Relaxed surfaces of AlAs (P63/mmc)

Miller indices refer to the conventional cell with roughly a = 3.8 Å, c = 6.0 Å. A slab's termination, or an adsorbate's site, needn't be the most stable one. Unless it was free, the lattice is the bulk crystal's, which may come from another functional.

A (11-22) slab (12 Al and 12 As atoms), relaxed in r2SCAN with the first 10 atoms held:
24
Lattice="6.514 0 0 0 6.9984 0 0 0 23.435" pbc="T T F"
As 1.086 2.723 10.132
As 2.171 6.222 10.132
Al 0 0.468 10.925
Al 3.257 3.967 10.925
As 4.343 1.712 11.717
As 5.428 5.211 11.717
Al 0 2.956 12.51
Al 3.257 6.456 12.51
As 1.086 0.702 13.303
As 2.171 4.201 13.303
As 2.511 0.693 6.358
As 4.916 4.186 7.44
Al 4.153 1.971 7.537
Al 3.52 6.084 7.952
Al 1.33 0.984 8.408
As 5.543 0.339 8.656
Al 6.239 4.685 9.445
Al 3.532 2.238 13.99
As 4.228 6.584 14.779
Al 1.927 5.939 15.027
Al 6.251 0.839 15.483
Al 5.618 4.952 15.898
As 4.855 2.738 15.995
As 0.746 6.23 17.077

A (11-22) slab with Cl added as an adsorbate (12 Al, 12 As and 1 Cl atoms), relaxed in r2SCAN with the first 13 atoms held:
25
Lattice="6.514 0 0 0 6.9984 0 0 0 23.435" pbc="T T F"
As 2.511 0.693 5.108
As 4.916 4.186 6.19
Al 4.153 1.971 6.287
Al 3.52 6.084 6.702
Al 1.33 0.984 7.158
As 5.543 0.339 7.406
Al 6.239 4.685 8.195
As 1.086 2.723 8.882
As 2.171 6.222 8.882
Al 0 0.468 9.675
Al 3.257 3.967 9.675
As 4.343 1.712 10.467
As 5.428 5.211 10.467
Al 3.342 6.485 11.185
Al 6.271 3.157 11.67
As 1.067 0.681 12.015
As 2.039 4.063 12.141
Al 3.493 2.144 12.777
As 4.073 6.734 13.561
Al 1.779 5.903 13.776
As 5.39 3.155 13.986
Al 6.25 0.887 14.204
Al 5.248 5.216 15.319
As 0.742 6.451 15.872
Cl 3.912 4.846 16.914
